Relaxed structures: I-42d CaGeN2(001) on Fd-3m Si(100)

1 cell of CaGeN2(001) on 2 of Si(100), with [010] along [001]; the film is strained by −0.1% and −0.1% in the plane and +0.2% along its normal. The learned potential PET-MAD placed the film on the substrate, for up to three pairs of terminations. DFT then relaxed up to 6 Å on each side of the interface, with the rest of the substrate held and the rest of the film rigid, and the same atoms of each slab alone.

The interface (11 Ca, 11 Ge, 4 H, 22 N and 34 Si atoms), relaxed in r2SCAN+rVV10:
82
Lattice="3.8403 3.8403 0 -3.8403 3.8403 0 0 0 57.6" pbc="T T F"
H -1.917 5.5 7.155
H 1.923 5.5 7.155
H -1.926 3.691 8.305
H 1.915 3.691 8.305
Si -1.92 2.223 8.529
Si 1.92 2.223 8.529
Si -0.001 1.895 9.82
Si -0.001 5.736 9.82
Si 0 3.818 11.177
Si 0 7.658 11.177
Si -1.921 3.842 12.533
Si 1.92 3.842 12.533
Si -1.92 1.92 13.887
Si 1.92 1.92 13.887
Si 0 1.92 15.245
Si 0 5.76 15.245
Si 0 0 16.603
Si 0 3.84 16.603
Si -1.92 3.84 17.961
Si 1.92 3.84 17.961
Si -1.92 1.92 19.318
Si 1.92 1.92 19.318
Si 0 1.92 20.676
Si 0 5.76 20.676
Si 0 0 22.034
Si 0 3.84 22.034
Si -1.92 3.84 23.392
Si 1.92 3.84 23.392
Si -1.92 1.92 24.749
Si 1.92 1.92 24.749
Si 0.004 5.757 26.061
Si -0.005 1.916 26.157
Si 0.074 3.905 27.468
Si -0.045 7.605 27.473
Si -1.905 3.86 28.691
Si 1.936 3.835 28.98
Si 1.179 1.779 30.079
Si -1.244 2.083 30.093
N -1.792 2.449 31.668
Ge -2.312 4.177 32.136
Ca 1.416 4.168 32.279
N -0.088 0.191 33.055
N -0.805 4.595 33.153
Ge -0.472 6.254 33.914
Ca -0.6 2.34 33.98
N 1.68 2.791 34.644
N 1.055 5.965 34.922
Ca -2.414 4.355 35.622
Ge 1.395 4.311 35.695
N 3.039 4.596 36.543
N -0.203 3.977 36.581
Ge -0.49 2.364 37.457
Ca -0.491 6.205 37.458
N 1.123 2.061 38.345
N -2.104 2.668 38.346
Ge -2.411 4.284 39.228
Ca 1.43 4.285 39.229
N 3.653 3.979 40.113
N -0.794 4.59 40.114
Ca -0.491 2.365 41
Ge -0.491 6.205 41
N 1.736 2.668 41.888
N 1.123 5.901 41.888
Ca -2.411 4.285 42.771
Ge 1.429 4.284 42.771
N -0.187 3.979 43.655
N 3.046 4.59 43.656
Ge -0.49 2.364 44.542
Ca -0.491 6.205 44.542
N -2.114 2.672 45.392
N 1.112 2.059 45.459
Ge -2.425 4.258 46.311
Ca 1.418 4.302 46.308
N 3.62 3.916 47.133
N -0.849 4.553 47.266
Ca -0.377 2.343 48.11
Ge -0.496 6.178 48.088
N 1.781 2.728 49.043
N 1.097 5.863 48.962
Ge 1.932 4.417 49.759
Ca -2.35 4.25 50.052
N -0.478 1.286 50.44

The strained slab of I-42d CaGeN2(001) alone (11 Ca, 11 Ge and 22 N atoms), relaxed in r2SCAN+rVV10:
44
Lattice="3.8403 3.8403 0 -3.8403 3.8403 0 0 0 32" pbc="T T F"
N -1.582 2.342 6.592
Ca 1.398 4.211 6.965
Ge -2.272 3.792 7.251
N 3.719 3.946 7.979
N -0.818 4.614 8.044
Ca -0.521 2.25 8.902
Ge -0.511 6.212 8.916
N 1.696 2.723 9.732
N 1.06 5.939 9.885
Ca -2.397 4.298 10.694
Ge 1.403 4.298 10.689
N 3.045 4.594 11.541
N -0.186 3.983 11.603
Ge -0.488 2.358 12.455
Ca -0.489 6.199 12.455
N 1.125 2.055 13.343
N -2.102 2.662 13.344
Ge -2.409 4.278 14.226
Ca 1.432 4.279 14.226
N 3.655 3.973 15.111
N -0.792 4.584 15.111
Ca -0.489 2.359 15.998
Ge -0.488 6.199 15.998
N 1.738 2.662 16.886
N 1.125 5.895 16.885
Ca -2.409 4.279 17.769
Ge 1.431 4.278 17.768
N -0.185 3.973 18.653
N 3.049 4.584 18.654
Ge -0.488 2.358 19.54
Ca -0.489 6.199 19.54
N -2.112 2.666 20.39
N 1.114 2.053 20.456
Ge -2.423 4.252 21.309
Ca 1.42 4.296 21.306
N 3.622 3.911 22.131
N -0.847 4.547 22.263
Ca -0.374 2.337 23.108
Ge -0.494 6.172 23.085
N 1.783 2.722 24.041
N 1.099 5.857 23.96
Ge 1.934 4.412 24.757
Ca -2.348 4.244 25.049
N -0.476 1.28 25.438
